Relaxed structures from a DFT study of interstitial H in amorphous In-Ga-Zn oxide (In:Ga:Zn = 2:1:3)

They can include metastable forms and reference structures, such as a clean host or a free molecule. Learned potentials proposed many of the starting structures, and made any amorphous part.

A periodic cell (Ga12HIn24O90Zn36, charge +1), relaxed in r2SCAN:
163
Lattice="12.759 0 0 0 12.759 0 0 0 12.759" pbc="T T T"
O 11.008 0.594 0.135
Zn 4.615 3.483 0.129
O 7.462 4.68 0.096
O 3.253 2.098 0.175
O 5.611 0.452 0.421
Zn 9.041 0.309 0.468
O 3.374 4.915 0.613
Zn 10.787 5.814 0.613
Zn 1.297 11.555 0.573
H 11.363 12.571 0.591
Ga 8.587 3.384 0.693
Ga 12.032 9.216 0.669
Zn 11.663 2.603 0.8
Zn 6.43 11.44 0.943
O 10.858 10.622 1.003
In 1.273 4.939 1.073
O 0.931 9.748 1.098
O 6.099 7.035 1.222
O 5.28 9.889 1.282
Zn 2.239 8.431 1.351
Zn 1.842 1.849 1.531
O 11.994 4.568 1.502
O 11.393 7.703 1.469
Zn 6.461 5.196 1.707
O 9.272 6.009 1.848
Zn 9.396 7.949 1.786
O 1.063 0.139 1.886
O 5.409 3.394 1.96
O 1.545 6.751 2.191
O 9.024 12.516 2.322
In 5.609 1.275 2.35
O 8.497 2.747 2.399
Zn 5.688 8.382 2.505
Ga 10.023 11.024 2.624
O 11.559 2.029 2.746
O 1.694 3.557 2.667
Zn 4.212 10.678 2.652
O 5.759 11.93 2.885
O 3.573 1.398 2.967
Zn 9.766 1.373 3.05
Zn 12.484 7.361 3.015
O 3.463 8.568 2.972
O 9.152 9.449 2.966
In 3.715 3.599 3.222
Zn 12.639 0.462 3.354
Ga 2.889 6.845 3.447
In 11.754 4.039 3.551
O 7.144 5.038 3.619
Ga 8.893 5.687 3.568
O 4.156 5.599 3.814
O 2.821 11.171 3.771
O 11.247 11.67 3.925
O 0.172 8.995 3.958
Ga 2.849 0.21 4.177
O 12.247 5.95 4.233
O 6.36 1.497 4.317
O 6.428 8.195 4.265
In 7.886 3.025 4.501
Zn 5.971 6.303 4.469
O 9.729 4.318 4.56
O 9.263 7.032 4.743
O 1.262 0.919 4.827
In 2.086 9.434 4.754
In 8.437 8.937 4.895
Ga 11.929 10.138 4.949
In 6.165 12.103 4.909
O 9.421 1.458 5.025
O 2.259 7.187 5.142
O 8.04 11.148 5.183
O 3.619 3.26 5.359
O 12.362 3.324 5.367
O 4.083 0.135 5.612
In 1.571 3.019 5.705
In 9.815 12.187 5.684
O 10.361 9.927 5.869
O 0.551 10.897 5.887
Zn 10.919 2.26 6.049
Zn 3.544 5.65 6.01
In 0.46 6.362 5.996
Zn 9.955 5.801 6.059
In 5.241 1.978 6.171
O 6.777 3.4 6.242
O 5.521 10.336 6.215
O 5.317 6.363 6.337
Zn 0.65 0.025 6.529
Zn 5.711 8.361 6.506
O 11.469 0.386 6.651
O 2.769 9.555 6.706
O 1.904 5.002 6.853
O 7.736 8.673 6.919
O 6.429 0.061 6.976
O 12.7 8.23 6.987
Zn 6.651 5.069 7.134
In 3.821 11.28 7.063
O 11.483 5.785 7.18
In 7.393 10.837 7.264
O 0.995 2.122 7.498
O 8.526 5.613 7.508
In 0.948 9.913 7.772
O 9.32 11.665 7.833
O 10.671 2.793 7.94
Zn 10.376 9.921 7.878
O 2.044 12.219 7.98
O 4.555 1.848 8.19
Ga 11.713 7.266 8.234
Zn 9.389 4.128 8.35
Zn 8.246 7.432 8.36
O 5.32 8.201 8.558
In 10.953 0.09 8.682
Zn 5.618 0.233 8.749
In 2.532 1.464 8.706
Ga 12.378 2.785 8.653
O 11.928 10.858 8.707
O 10.165 8.15 8.761
Zn 1.834 5.011 8.912
O 5.764 4.996 8.902
O 4.406 11.195 9.142
O 7.217 10.349 9.245
Ga 4.877 6.611 9.32
Zn 4.719 3.389 9.477
O 0.158 6.905 9.525
O 0.198 4.177 9.592
Ga 5.521 9.745 9.586
O 12.423 1.226 9.662
O 3.082 6.34 9.685
O 1.693 9.619 9.712
O 2.79 3.388 9.757
O 8.544 3.603 9.984
O 6.67 0.32 10.249
O 9.662 0.665 10.255
O 7.951 6.98 10.323
In 2.297 11.482 10.312
In 8.264 11.773 10.364
O 2.801 0.713 10.609
O 9.838 10.313 10.744
Zn 11.816 10.623 10.678
In 7.083 4.895 10.776
Zn 12.291 5.453 10.801
In 9.911 7.943 10.916
In 1.123 8.037 10.949
Ga 9.332 2.308 11.017
O 5.603 3.259 11.217
O 5.399 6.358 11.164
O 5.648 9.312 11.344
Zn 2.12 2.622 11.399
O 10.686 6.126 11.517
O 0.418 11.765 11.495
Zn 12.561 0.861 11.553
O 11.992 8.849 11.592
Zn 6.351 1.506 11.66
In 3.36 6.185 11.799
O 1.124 6 11.972
In 6.781 7.728 12.117
O 2.863 8.196 12.26
Zn 3.818 0.355 12.371
O 8.118 1.823 12.42
O 10.188 3.277 12.433
Zn 4.14 9.702 12.433
O 3.098 11.321 12.354
O 7.956 11.573 12.538
O 0.581 2.408 12.552
Zn 9.303 10.237 12.642
O 8.733 8.384 12.707

A periodic cell (Ga12HIn24O90Zn36, charge +1), relaxed in HSE06:
163
Lattice="12.759 0 0 0 12.759 0 0 0 12.759" pbc="T T T"
O 10.998 0.578 0.126
Zn 4.6 3.48 0.141
O 7.465 4.656 0.101
O 3.257 2.081 0.155
O 5.605 0.46 0.443
Zn 9.042 0.295 0.476
O 3.362 4.925 0.553
Zn 10.8 5.827 0.63
Zn 1.291 11.548 0.564
H 11.35 12.555 0.573
Ga 8.593 3.368 0.696
Ga 12.02 9.223 0.679
Zn 11.68 2.613 0.793
O 10.839 10.614 1.015
Zn 6.424 11.452 0.962
In 1.29 4.961 1.073
O 0.922 9.743 1.093
O 6.13 7.041 1.204
Zn 2.234 8.429 1.344
O 5.27 9.901 1.284
Zn 1.855 1.848 1.515
O 12.018 4.576 1.506
O 11.393 7.714 1.486
Zn 6.48 5.198 1.706
Zn 9.392 7.955 1.781
O 1.062 0.144 1.869
O 9.277 6.015 1.859
O 5.381 3.39 1.979
O 1.556 6.756 2.195
O 9.029 12.52 2.33
In 5.576 1.27 2.366
O 8.51 2.759 2.408
Zn 5.712 8.385 2.481
O 1.726 3.565 2.625
Ga 10.01 11.024 2.634
O 11.561 2.04 2.739
Zn 4.214 10.67 2.681
O 5.747 11.932 2.909
O 3.563 1.388 2.979
Zn 12.492 7.366 3.025
O 3.459 8.575 2.965
O 9.137 9.451 2.97
Zn 9.771 1.378 3.057
Zn 12.659 0.484 3.345
In 3.709 3.592 3.251
In 11.755 4.043 3.548
Ga 2.89 6.865 3.453
O 7.145 5.042 3.62
Ga 8.891 5.686 3.571
O 4.128 5.6 3.839
O 2.817 11.173 3.793
O 11.232 11.666 3.931
O 0.168 9.002 3.972
Ga 2.857 0.21 4.202
O 12.274 5.939 4.231
O 6.439 8.191 4.249
O 6.358 1.495 4.311
In 7.885 3.019 4.494
Zn 5.964 6.305 4.47
O 9.732 4.319 4.553
O 9.255 7.03 4.745
O 1.268 0.911 4.838
In 2.066 9.454 4.76
In 8.437 8.933 4.895
In 6.178 12.107 4.918
O 9.419 1.459 5.027
Ga 11.918 10.146 4.951
O 2.249 7.214 5.142
O 8.044 11.15 5.183
O 12.379 3.3 5.337
O 3.601 3.198 5.354
O 4.098 0.12 5.623
In 1.57 3.018 5.731
In 9.812 12.192 5.683
O 10.356 9.918 5.864
O 0.534 10.89 5.901
Zn 3.526 5.74 6.02
In 0.455 6.375 5.994
Zn 10.922 2.265 6.053
Zn 9.947 5.797 6.061
In 5.245 1.968 6.166
O 6.766 3.394 6.217
O 5.531 10.341 6.224
O 5.326 6.369 6.343
Zn 0.64 0.019 6.531
Zn 5.736 8.365 6.52
O 11.457 0.389 6.659
O 2.755 9.572 6.699
O 1.905 5.017 6.83
O 7.751 8.682 6.92
O 6.448 0.063 6.969
O 12.716 8.231 7.002
Zn 6.648 5.049 7.138
In 3.826 11.269 7.063
O 11.49 5.816 7.164
In 7.403 10.841 7.257
O 1.005 2.131 7.519
O 8.526 5.601 7.51
In 0.946 9.914 7.773
O 9.324 11.665 7.804
O 10.683 2.828 7.927
Zn 10.376 9.919 7.871
O 2.053 12.224 7.971
O 4.568 1.841 8.181
Ga 11.723 7.272 8.24
Zn 9.374 4.118 8.377
Zn 8.268 7.42 8.357
O 5.332 8.196 8.568
In 10.934 0.08 8.676
Zn 5.639 0.228 8.743
In 2.557 1.452 8.688
Ga 12.376 2.785 8.662
O 11.921 10.863 8.704
O 10.174 8.145 8.776
Zn 1.853 4.984 8.898
O 5.78 4.988 8.913
O 4.41 11.187 9.124
O 7.209 10.381 9.234
Ga 4.9 6.602 9.324
Zn 4.727 3.379 9.485
O 0.152 6.935 9.544
O 0.198 4.191 9.575
Ga 5.528 9.748 9.577
O 12.37 1.23 9.66
O 2.796 3.363 9.739
O 3.108 6.313 9.666
O 1.673 9.631 9.713
O 8.536 3.596 10.008
O 9.633 0.66 10.233
O 6.654 0.308 10.268
O 7.955 6.965 10.333
In 2.276 11.485 10.31
In 8.247 11.773 10.385
O 2.793 0.699 10.584
O 9.823 10.32 10.738
Zn 11.803 10.618 10.67
In 7.075 4.881 10.795
Zn 12.315 5.466 10.804
In 9.91 7.922 10.921
Ga 9.326 2.292 11.025
In 1.101 8.063 10.965
O 5.603 3.256 11.228
O 5.403 6.356 11.164
O 5.655 9.302 11.331
Zn 2.123 2.599 11.386
Zn 12.545 0.854 11.546
O 10.703 6.13 11.529
O 0.411 11.762 11.486
O 11.979 8.857 11.606
Zn 6.358 1.505 11.674
In 3.351 6.206 11.769
O 1.125 6.032 11.982
In 6.787 7.725 12.099
O 2.856 8.206 12.246
O 3.094 11.316 12.33
Zn 3.825 0.342 12.356
O 8.123 1.811 12.43
O 10.184 3.255 12.437
Zn 4.152 9.705 12.422
O 0.577 2.394 12.528
O 7.952 11.564 12.549
Zn 9.301 10.228 12.63
O 8.735 8.377 12.693

A periodic cell (Ga12In24O90Zn36), relaxed in r2SCAN:
162
Lattice="12.759 0 0 0 12.759 0 0 0 12.759" pbc="T T T"
Zn 4.639 3.478 0.126
O 3.258 2.109 0.163
O 7.297 4.666 0.168
Zn 9.232 0.261 0.441
O 5.625 0.491 0.478
Zn 10.571 5.516 0.495
O 3.382 4.91 0.6
Ga 12.055 9.222 0.644
Zn 1.27 11.591 0.576
Zn 11.589 2.651 0.754
Ga 8.377 3.341 0.801
O 10.868 10.62 0.949
Zn 6.484 11.501 0.972
In 1.282 4.951 1.056
O 0.949 9.773 1.09
O 6.036 7.077 1.242
O 5.304 9.946 1.289
Zn 2.255 8.458 1.353
Zn 1.829 1.881 1.501
O 12.034 4.605 1.505
O 11.427 7.729 1.455
Zn 6.343 5.25 1.775
Zn 9.481 7.93 1.767
O 1.113 0.162 1.915
O 9.252 6.013 1.863
O 5.383 3.422 1.982
O 1.583 6.76 2.174
O 9.094 12.492 2.28
In 5.724 1.332 2.397
O 8.207 2.568 2.463
Zn 5.671 8.436 2.526
Zn 4.241 10.77 2.628
Ga 10.088 11 2.589
O 11.494 2.015 2.698
O 1.688 3.562 2.675
O 5.82 11.963 2.909
O 3.639 1.405 2.99
Zn 9.701 1.38 3.049
Zn 12.494 7.334 2.971
O 3.483 8.576 2.979
O 9.207 9.431 2.962
In 3.701 3.582 3.237
Zn 12.624 0.483 3.328
Ga 2.917 6.844 3.437
In 11.787 4.036 3.516
Ga 8.884 5.686 3.58
O 7.137 5.033 3.654
O 4.182 5.595 3.795
O 2.848 11.187 3.764
O 11.287 11.652 3.907
O 0.22 8.956 3.965
Ga 2.854 0.23 4.168
O 12.278 5.943 4.221
O 6.445 8.2 4.27
O 6.343 1.483 4.413
O 9.728 4.282 4.522
Zn 5.978 6.318 4.488
In 7.873 3.015 4.573
In 2.129 9.436 4.74
O 1.265 0.933 4.818
O 9.257 6.993 4.79
In 8.466 8.922 4.885
Ga 11.967 10.115 4.927
In 6.157 12.094 4.946
O 9.406 1.43 5.026
O 2.305 7.175 5.142
O 8.036 11.124 5.174
O 12.354 3.286 5.322
O 3.614 3.287 5.387
O 4.069 0.128 5.633
In 1.559 3.033 5.713
In 9.832 12.147 5.651
O 10.388 9.888 5.825
O 0.568 10.902 5.872
Zn 10.912 2.241 6.029
Zn 3.552 5.628 6.015
In 0.481 6.398 5.974
Zn 9.968 5.737 6.083
In 5.214 1.976 6.202
O 5.521 10.313 6.227
O 6.77 3.384 6.304
O 5.329 6.343 6.356
Zn 0.644 0.031 6.517
Zn 5.731 8.344 6.527
O 11.463 0.373 6.638
O 2.771 9.55 6.704
O 1.894 5.007 6.854
O 7.757 8.639 6.92
O 6.416 0.02 7.028
O 12.708 8.249 6.987
In 3.824 11.271 7.077
Zn 6.677 5.069 7.158
O 11.526 5.786 7.157
In 7.407 10.803 7.266
O 0.992 2.121 7.496
O 8.564 5.553 7.551
In 0.952 9.938 7.768
Zn 10.404 9.887 7.841
O 9.337 11.598 7.752
O 10.683 2.821 7.891
O 2.039 12.217 7.976
O 4.552 1.834 8.212
Ga 11.744 7.251 8.23
Zn 8.275 7.395 8.364
Zn 9.382 4.069 8.473
Ga 12.363 2.773 8.649
O 5.349 8.173 8.571
In 10.891 0.08 8.664
In 2.52 1.459 8.713
O 10.191 8.127 8.749
O 11.922 10.855 8.698
Zn 5.609 0.219 8.782
Zn 1.827 5.024 8.917
O 5.817 4.963 8.933
O 7.222 10.32 9.247
O 4.373 11.14 9.152
Ga 4.926 6.579 9.341
Zn 4.717 3.385 9.495
O 0.232 6.885 9.485
O 12.372 1.21 9.64
O 0.2 4.151 9.606
Ga 5.523 9.725 9.598
O 3.127 6.315 9.683
O 1.692 9.629 9.71
O 2.789 3.387 9.752
O 9.429 0.687 10.024
O 8.717 3.562 10.174
O 7.97 6.941 10.33
In 2.308 11.481 10.332
O 6.46 0.128 10.397
In 8.213 11.76 10.39
O 2.795 0.714 10.614
O 9.829 10.294 10.738
Zn 11.808 10.637 10.671
In 7.145 4.833 10.816
Zn 12.33 5.471 10.791
In 1.143 8.041 10.941
In 9.923 7.954 10.91
Ga 9.515 2.191 11.22
O 5.629 3.225 11.208
O 5.427 6.328 11.18
Zn 2.108 2.622 11.398
O 5.659 9.283 11.353
O 10.725 6.152 11.471
O 0.412 11.781 11.498
Zn 12.529 0.858 11.561
O 12.02 8.859 11.562
Zn 6.398 1.487 11.673
In 3.387 6.203 11.805
O 1.161 6.017 11.95
In 6.787 7.695 12.133
O 10.752 1.138 12.347
O 2.886 8.217 12.259
Zn 3.856 0.367 12.386
Zn 4.168 9.73 12.443
O 3.108 11.34 12.369
O 8.125 1.802 12.473
O 0.578 2.44 12.571
Zn 9.295 10.204 12.641
O 8.005 11.591 12.56
O 10.011 3.61 12.748
O 8.732 8.354 12.706

A periodic cell (Ga12In24O90Zn36), relaxed in HSE06:
162
Lattice="12.759 0 0 0 12.759 0 0 0 12.759" pbc="T T T"
O 3.265 2.09 0.146
Zn 4.626 3.475 0.138
O 7.304 4.645 0.171
Zn 9.232 0.256 0.446
O 5.618 0.491 0.492
O 3.371 4.917 0.545
Zn 10.579 5.508 0.501
Zn 1.261 11.583 0.566
Zn 11.603 2.652 0.747
Ga 12.042 9.229 0.659
Ga 8.403 3.34 0.804
O 10.847 10.613 0.963
Zn 6.475 11.504 0.983
In 1.296 4.974 1.057
O 0.941 9.767 1.083
O 6.064 7.074 1.226
Zn 2.249 8.453 1.345
O 5.294 9.951 1.289
Zn 1.833 1.881 1.483
O 12.057 4.609 1.51
O 11.424 7.744 1.478
Zn 6.367 5.244 1.772
Zn 9.476 7.929 1.763
O 1.102 0.165 1.892
O 9.261 6.01 1.873
O 5.36 3.41 2.002
O 1.593 6.764 2.18
O 9.106 12.501 2.286
In 5.652 1.311 2.407
O 8.266 2.616 2.478
Zn 5.698 8.432 2.504
O 1.719 3.572 2.634
Ga 10.072 10.998 2.601
O 11.506 2.026 2.695
Zn 4.236 10.745 2.657
O 5.796 11.955 2.932
O 3.61 1.396 3.004
Zn 12.5 7.339 2.983
O 3.479 8.586 2.974
O 9.186 9.432 2.965
Zn 9.717 1.387 3.06
Zn 12.641 0.497 3.319
In 3.693 3.58 3.262
Ga 2.914 6.866 3.446
In 11.787 4.041 3.512
Ga 8.884 5.68 3.584
O 7.136 5.042 3.653
O 4.15 5.597 3.83
O 2.837 11.186 3.785
O 11.27 11.647 3.917
O 0.212 8.968 3.977
Ga 2.855 0.224 4.197
O 12.304 5.933 4.221
O 6.453 8.198 4.257
O 6.337 1.479 4.393
O 9.73 4.287 4.528
Zn 5.973 6.321 4.493
In 7.87 3.008 4.557
In 2.106 9.453 4.747
O 1.266 0.922 4.832
O 9.248 6.992 4.788
In 8.465 8.917 4.885
Ga 11.953 10.123 4.933
O 9.404 1.43 5.031
In 6.171 12.095 4.952
O 2.289 7.205 5.143
O 8.04 11.128 5.174
O 12.371 3.266 5.295
O 3.595 3.225 5.378
O 4.084 0.112 5.643
In 1.557 3.03 5.733
In 9.827 12.154 5.654
O 10.38 9.881 5.824
O 0.547 10.896 5.889
Zn 10.912 2.251 6.032
Zn 3.538 5.704 6.017
In 0.475 6.408 5.974
Zn 9.961 5.734 6.084
In 5.218 1.964 6.19
O 5.531 10.32 6.238
O 6.757 3.377 6.27
O 5.338 6.347 6.364
Zn 0.632 0.026 6.523
Zn 5.754 8.347 6.543
O 11.449 0.379 6.648
O 2.757 9.569 6.697
O 1.898 5.019 6.829
O 7.77 8.649 6.922
O 6.436 0.025 7.015
O 12.722 8.249 7
O 11.53 5.817 7.145
In 3.828 11.261 7.078
Zn 6.674 5.043 7.163
In 7.416 10.809 7.259
O 1.005 2.13 7.514
O 8.561 5.542 7.555
O 9.339 11.6 7.732
In 0.949 9.936 7.771
Zn 10.402 9.887 7.838
O 10.698 2.858 7.88
O 2.048 12.222 7.968
O 4.566 1.827 8.199
Ga 11.753 7.259 8.237
Zn 8.296 7.382 8.363
Zn 9.376 4.062 8.496
O 5.358 8.168 8.582
In 10.877 0.072 8.661
In 2.546 1.448 8.693
Ga 12.365 2.776 8.653
O 11.914 10.86 8.698
Zn 5.634 0.215 8.774
O 10.197 8.123 8.764
Zn 1.849 4.995 8.901
O 5.833 4.955 8.944
O 4.379 11.135 9.136
O 7.212 10.356 9.236
Ga 4.947 6.57 9.345
Zn 4.727 3.372 9.502
O 0.227 6.918 9.504
O 12.33 1.216 9.633
O 0.203 4.168 9.587
Ga 5.529 9.728 9.589
O 2.797 3.362 9.735
O 3.152 6.287 9.664
O 1.673 9.642 9.712
O 9.422 0.67 10.024
O 8.707 3.552 10.19
O 7.971 6.926 10.34
In 2.284 11.485 10.329
O 6.467 0.14 10.399
In 8.202 11.76 10.407
O 2.785 0.702 10.588
O 9.812 10.288 10.737
Zn 11.796 10.629 10.668
In 7.138 4.818 10.832
Zn 12.351 5.487 10.79
In 9.918 7.939 10.916
In 1.122 8.067 10.958
Ga 9.511 2.175 11.224
O 5.63 3.222 11.218
O 5.427 6.326 11.181
O 5.667 9.274 11.34
Zn 2.115 2.602 11.386
Zn 12.513 0.857 11.549
O 10.739 6.16 11.478
O 0.403 11.781 11.49
O 12.011 8.867 11.58
Zn 6.411 1.488 11.688
In 3.376 6.219 11.776
O 1.162 6.045 11.958
In 6.789 7.691 12.118
O 2.88 8.222 12.246
O 10.742 1.136 12.34
O 3.104 11.333 12.342
Zn 3.86 0.353 12.364
Zn 4.177 9.73 12.43
O 8.133 1.802 12.488
O 0.577 2.427 12.548
Zn 9.29 10.195 12.634
O 8.002 11.586 12.568
O 10.026 3.606 12.744
O 8.728 8.347 12.696

A periodic cell (Ga12HIn24O90Zn36, charge +1), relaxed in r2SCAN:
163
Lattice="12.759 0 0 0 12.759 0 0 0 12.759" pbc="T T T"
Zn 4.654 3.465 0.125
O 10.056 3.732 0.063
O 7.291 4.693 0.148
O 3.28 2.088 0.172
Zn 9.22 0.325 0.423
O 5.644 0.494 0.476
O 3.395 4.904 0.544
Ga 11.99 9.154 0.642
Zn 1.238 11.548 0.576
Zn 10.663 5.605 0.691
Zn 11.606 2.688 0.764
Ga 8.407 3.402 0.801
O 0.928 9.675 0.912
O 10.861 10.579 0.964
Zn 6.492 11.497 0.974
In 1.337 4.918 1.08
O 6.041 7.079 1.244
Zn 2.268 8.433 1.345
O 5.31 9.947 1.284
O 11.383 7.621 1.422
Zn 1.867 1.849 1.524
O 12.098 4.622 1.563
Zn 6.347 5.253 1.775
Zn 9.414 7.959 1.781
O 1.087 0.141 1.886
O 9.176 6.049 1.875
O 5.389 3.424 1.98
O 1.579 6.745 2.182
O 9.106 12.52 2.25
In 5.733 1.327 2.394
O 8.212 2.588 2.446
Zn 5.66 8.438 2.526
Zn 4.241 10.769 2.62
Ga 10.075 11.022 2.586
O 11.505 2.033 2.701
O 1.731 3.539 2.695
O 5.822 11.957 2.903
O 3.64 1.381 2.98
Zn 9.707 1.403 3.037
Zn 12.5 7.321 2.973
O 3.478 8.568 2.96
O 9.186 9.456 2.959
Zn 12.622 0.485 3.314
In 3.735 3.561 3.268
Ga 2.91 6.845 3.446
In 11.777 4.038 3.554
Ga 8.854 5.697 3.6
O 7.117 5.028 3.668
O 2.836 11.174 3.747
O 4.166 5.591 3.825
O 0.203 8.99 3.889
O 11.276 11.667 3.898
Ga 2.862 0.213 4.17
O 12.229 5.963 4.251
O 6.436 8.203 4.269
O 6.344 1.479 4.407
O 9.723 4.295 4.517
Zn 5.967 6.326 4.492
In 7.872 3.011 4.568
In 2.107 9.436 4.742
O 1.266 0.92 4.805
O 9.25 7.012 4.79
In 8.452 8.936 4.885
Ga 11.955 10.122 4.896
In 6.149 12.085 4.941
O 9.413 1.436 5.013
O 2.277 7.19 5.139
O 8.032 11.131 5.172
O 3.634 3.256 5.399
O 12.365 3.298 5.352
O 4.069 0.11 5.632
In 9.825 12.157 5.646
In 1.575 3.003 5.693
O 10.386 9.892 5.809
O 0.563 10.879 5.855
Zn 10.919 2.23 6.02
Zn 3.558 5.627 6.002
In 0.477 6.377 5.99
Zn 9.989 5.768 6.066
In 5.233 1.954 6.214
O 5.52 10.313 6.227
O 6.79 3.363 6.315
O 5.328 6.343 6.368
Zn 0.644 0.012 6.502
Zn 5.726 8.348 6.524
O 11.469 0.366 6.629
O 2.762 9.541 6.707
O 1.908 4.989 6.829
O 7.749 8.65 6.916
O 6.408 0.023 7.028
O 12.72 8.234 6.997
Zn 6.679 5.058 7.139
In 3.82 11.257 7.078
O 11.515 5.783 7.189
In 7.403 10.812 7.266
O 1.002 2.108 7.486
O 8.561 5.563 7.529
O 9.334 11.612 7.748
In 0.947 9.939 7.771
Zn 10.405 9.905 7.814
O 10.677 2.793 7.887
O 2.025 12.194 7.973
O 4.539 1.815 8.213
Ga 11.739 7.265 8.239
Zn 8.266 7.393 8.335
Zn 9.423 4.097 8.42
Ga 12.37 2.762 8.622
O 5.358 8.171 8.569
In 10.891 0.092 8.656
In 2.511 1.429 8.713
O 10.173 8.145 8.73
O 11.913 10.856 8.698
Zn 5.587 0.197 8.784
Zn 1.886 4.946 8.863
O 5.827 4.944 8.923
O 7.224 10.33 9.248
O 4.368 11.13 9.157
Ga 4.926 6.567 9.306
Zn 4.718 3.358 9.482
O 0.199 4.18 9.527
O 12.373 1.22 9.644
O 3.129 6.273 9.643
O 0.143 6.953 9.577
Ga 5.53 9.72 9.6
O 1.652 9.637 9.732
O 2.79 3.357 9.758
O 9.411 0.734 9.993
O 8.903 3.753 10.238
O 8.015 6.939 10.33
In 2.302 11.474 10.346
O 6.456 0.15 10.39
In 8.204 11.794 10.372
O 2.795 0.701 10.621
O 9.814 10.343 10.737
Zn 11.798 10.645 10.671
In 7.107 4.823 10.801
Zn 12.457 5.455 10.797
In 9.871 8.056 10.859
In 1.11 8.097 11.007
O 5.432 6.335 11.149
Ga 9.541 2.219 11.179
O 5.638 3.219 11.192
H 10.023 5.354 11.157
Zn 2.135 2.591 11.413
O 10.66 6.046 11.43
O 5.677 9.284 11.356
O 0.388 11.784 11.499
Zn 12.54 0.878 11.569
O 11.893 8.801 11.553
Zn 6.413 1.487 11.688
In 3.38 6.199 11.758
O 1.127 6.052 12
In 6.784 7.685 12.136
O 2.905 8.201 12.24
O 10.752 1.211 12.326
Zn 3.866 0.34 12.399
O 8.153 1.882 12.434
Zn 4.177 9.724 12.439
O 3.098 11.324 12.382
O 8.006 11.64 12.55
O 0.593 2.469 12.579
Zn 9.275 10.246 12.646
O 8.743 8.374 12.686

A periodic cell (Ga12HIn24O90Zn36, charge +1), relaxed in HSE06:
163
Lattice="12.759 0 0 0 12.759 0 0 0 12.759" pbc="T T T"
Zn 4.638 3.46 0.138
O 10.074 3.746 0.062
O 3.282 2.07 0.153
O 7.302 4.676 0.152
Zn 9.218 0.323 0.43
O 5.635 0.493 0.49
O 3.381 4.909 0.494
Ga 11.983 9.16 0.65
Zn 1.229 11.543 0.565
Zn 10.673 5.605 0.708
Zn 11.617 2.697 0.753
Ga 8.438 3.406 0.801
O 0.918 9.675 0.919
O 10.845 10.571 0.976
Zn 6.482 11.502 0.986
In 1.349 4.944 1.083
O 6.067 7.077 1.225
Zn 2.26 8.429 1.336
O 5.3 9.952 1.282
O 11.385 7.635 1.44
Zn 1.866 1.851 1.504
O 12.121 4.631 1.573
Zn 6.37 5.248 1.772
Zn 9.414 7.962 1.779
O 1.078 0.144 1.867
O 9.187 6.052 1.891
O 5.366 3.411 2
O 1.591 6.752 2.189
O 9.122 12.529 2.255
In 5.657 1.305 2.405
O 8.276 2.639 2.459
Zn 5.685 8.433 2.502
Zn 4.234 10.742 2.649
Ga 10.065 11.021 2.595
O 11.518 2.046 2.696
O 1.76 3.549 2.651
O 5.796 11.949 2.926
O 3.61 1.374 2.993
Zn 9.724 1.411 3.047
Zn 12.506 7.324 2.983
O 3.478 8.577 2.952
O 9.171 9.459 2.962
Zn 12.639 0.501 3.307
In 3.725 3.562 3.289
Ga 2.912 6.869 3.454
In 11.778 4.041 3.553
Ga 8.855 5.694 3.608
O 7.117 5.037 3.667
O 2.825 11.171 3.77
O 4.139 5.595 3.853
O 0.197 8.994 3.908
O 11.262 11.662 3.907
Ga 2.862 0.207 4.196
O 12.26 5.951 4.252
O 6.447 8.2 4.255
O 6.34 1.475 4.386
In 7.868 3.005 4.549
O 9.727 4.301 4.525
Zn 5.962 6.328 4.497
O 1.268 0.909 4.819
O 9.244 7.012 4.793
In 2.083 9.454 4.752
In 8.453 8.932 4.884
Ga 11.943 10.128 4.9
In 6.162 12.087 4.946
O 9.41 1.437 5.017
O 2.268 7.218 5.14
O 8.037 11.134 5.17
O 12.382 3.275 5.326
O 3.613 3.192 5.387
O 4.083 0.094 5.64
In 9.821 12.164 5.644
In 1.574 2.999 5.716
O 10.379 9.883 5.804
O 0.543 10.872 5.872
Zn 10.918 2.238 6.025
Zn 3.54 5.715 6.01
In 0.474 6.388 5.99
Zn 9.982 5.762 6.071
In 5.236 1.942 6.201
O 5.53 10.319 6.236
O 6.775 3.358 6.278
O 5.337 6.349 6.375
Zn 0.633 0.006 6.507
Zn 5.751 8.352 6.538
O 11.456 0.369 6.636
O 2.749 9.56 6.702
O 1.911 5.005 6.81
O 7.764 8.66 6.918
O 6.428 0.027 7.015
O 12.736 8.233 7.013
Zn 6.675 5.034 7.144
In 3.825 11.248 7.078
O 11.521 5.811 7.176
In 7.412 10.817 7.257
O 1.014 2.118 7.507
O 8.558 5.551 7.534
O 9.338 11.611 7.723
In 0.945 9.938 7.774
Zn 10.404 9.901 7.804
O 10.69 2.827 7.879
O 2.034 12.199 7.964
O 4.556 1.81 8.199
Ga 11.748 7.269 8.245
Zn 8.287 7.383 8.334
Zn 9.408 4.087 8.443
In 10.876 0.079 8.648
Ga 12.37 2.762 8.631
O 5.366 8.165 8.578
In 2.54 1.421 8.692
O 10.182 8.14 8.745
O 11.905 10.857 8.695
Zn 5.613 0.195 8.776
Zn 1.902 4.922 8.851
O 5.843 4.937 8.936
O 4.375 11.127 9.139
O 7.212 10.364 9.235
Ga 4.945 6.559 9.312
Zn 4.729 3.345 9.49
O 0.205 4.183 9.524
O 12.325 1.22 9.636
O 3.151 6.251 9.633
O 0.138 6.97 9.592
Ga 5.534 9.723 9.589
O 2.801 3.335 9.74
O 1.634 9.648 9.734
O 9.399 0.707 9.987
O 8.876 3.725 10.247
O 8.02 6.932 10.343
In 2.276 11.479 10.342
O 6.461 0.162 10.396
In 8.189 11.787 10.392
O 2.78 0.69 10.594
O 9.797 10.333 10.737
Zn 11.786 10.635 10.664
In 7.1 4.809 10.82
Zn 12.471 5.462 10.797
In 9.869 8.048 10.866
In 1.096 8.112 11.013
Ga 9.525 2.191 11.169
O 5.64 3.215 11.204
H 10.034 5.359 11.187
O 5.435 6.333 11.151
O 5.682 9.274 11.341
Zn 2.136 2.575 11.399
O 10.669 6.053 11.437
O 0.375 11.782 11.491
Zn 12.52 0.876 11.557
O 11.888 8.805 11.564
Zn 6.423 1.488 11.706
In 3.374 6.216 11.737
O 1.128 6.075 12.005
In 6.788 7.683 12.121
O 2.896 8.207 12.227
O 10.736 1.216 12.315
Zn 3.867 0.328 12.375
O 8.161 1.884 12.448
Zn 4.186 9.726 12.425
O 3.092 11.318 12.352
O 0.588 2.454 12.553
Zn 9.271 10.238 12.643
O 8.004 11.635 12.56
O 8.739 8.368 12.679
